Relaxed structures: GeS on MoTeS

In the stack, the two sheets are strained by up to about 3% to share a cell.

The stack (Ge12Mo10S22Te10), relaxed in r2SCAN+rVV10:
54
Lattice="5.8044 0 0 0.6561 16.8029 0 0 0 23.1774" pbc="T T F"
Te 1.034 1.678 7.004
Te 4 3.356 7.009
Te 1.165 5.036 7.004
Te 4.133 6.715 7
Te 1.294 8.398 7.002
Te 4.265 10.08 6.998
Te 1.424 11.758 7.001
Te 4.393 13.439 7.004
Te 1.558 15.119 7.004
Te 4.525 16.799 7.004
Mo 0.001 0.013 8.891
Mo 2.968 1.688 8.897
Mo 0.133 3.37 8.895
Mo 3.099 5.054 8.896
Mo 0.263 6.728 8.892
Mo 3.237 8.414 8.883
Mo 6.198 10.095 8.893
Mo 3.358 11.768 8.889
Mo 6.329 13.451 8.892
Mo 3.495 15.134 8.895
S 1.306 8.395 10.345
S 1.033 1.674 10.365
S 4.001 3.358 10.362
S 1.161 5.032 10.366
S 4.132 6.725 10.357
S 4.261 10.077 10.366
S 1.424 11.758 10.363
S 4.388 13.428 10.351
S 1.556 15.123 10.36
S 4.531 16.795 10.365
Ge 2.642 2.754 13.549
Ge 2.974 11.148 13.548
Ge 1.246 16.738 13.548
Ge 4.69 5.532 13.567
Ge 0.911 8.359 13.586
Ge 5.022 13.967 13.58
S 2.916 0.394 13.865
S 4.984 3.173 13.87
S 1.216 5.997 13.869
S 3.254 8.785 13.854
S 5.304 11.598 13.853
S 1.557 14.379 13.878
S 0.017 0.388 15.866
S 2.065 3.198 15.866
S 4.11 5.994 15.875
S 6.146 8.801 15.905
S 2.393 11.59 15.868
S 4.436 14.4 15.893
Ge 5.542 2.746 16.176
Ge 1.782 5.552 16.178
Ge 3.82 8.351 16.173
Ge 5.871 11.16 16.174
Ge 2.108 13.948 16.185
Ge 4.152 16.755 16.181
